Relaxed point defects in Pd2HfCu (I4/mmm)

Each is one defect in a periodic cell, named by the atoms that it adds and removes. Nearby atoms may have rearranged, and its site needn't be the most stable one. Unless it was free, the lattice is the bulk crystal's, which may come from another functional.

One Pd vacancy (Cu12Hf12Pd23), relaxed in r2SCAN:
47
Lattice="-5.939 -5.939 -3.8921 5.939 -5.939 -3.8921 3.9593 -3.9593 7.7842" pbc="T T T"
Hf 0.001 -11.841 -7.731
Hf -1.939 -9.893 -3.948
Hf 1.946 -9.899 -3.938
Cu 0 -7.906 -3.897
Cu 3.96 -7.924 -3.882
Hf -1.98 -5.94 -3.89
Hf 1.979 -5.944 -3.89
Pd 0.001 -9.897 -1.989
Pd -1.975 -7.923 -1.955
Pd 1.976 -7.926 -1.953
Pd -1.995 -3.955 -1.956
Pd 1.994 -3.956 -1.956
Pd 1.978 -11.879 -1.948
Pd 3.943 -9.913 -1.949
Pd 5.939 -7.908 -1.931
Pd -3.985 -5.915 -1.942
Pd 0 -5.925 -1.935
Pd 3.984 -5.915 -1.945
Hf 3.956 -11.913 0.043
Cu -1.971 -9.892 0.001
Cu 1.976 -9.905 -0.001
Cu 5.933 -9.908 -0.009
Hf -0.001 -7.92 0.002
Hf 3.954 -7.928 -0.007
Cu 5.941 -5.955 -0.002
Cu -1.985 -5.941 -0.001
Cu 1.985 -5.931 -0.003
Hf -0.004 -3.957 0.008
Cu 1.979 -1.98 0.001
Pd 2.002 -11.902 1.94
Pd 5.915 -11.904 1.942
Pd 1.991 -7.919 1.939
Pd 5.926 -7.934 1.943
Pd 3.963 -5.929 1.929
Pd 1.995 -3.953 1.92
Pd -0.004 -9.897 1.959
Pd 3.956 -9.921 1.954
Pd 7.927 -9.902 1.959
Pd -1.979 -7.917 1.989
Pd -0.003 -5.942 1.956
Cu 0.015 -7.917 3.897
Cu 3.959 -7.912 3.894
Cu 7.903 -7.918 3.893
Hf 1.99 -5.929 3.888
Hf 5.932 -5.933 3.888
Hf 1.985 -1.99 3.897
Pd 3.96 -5.928 5.864
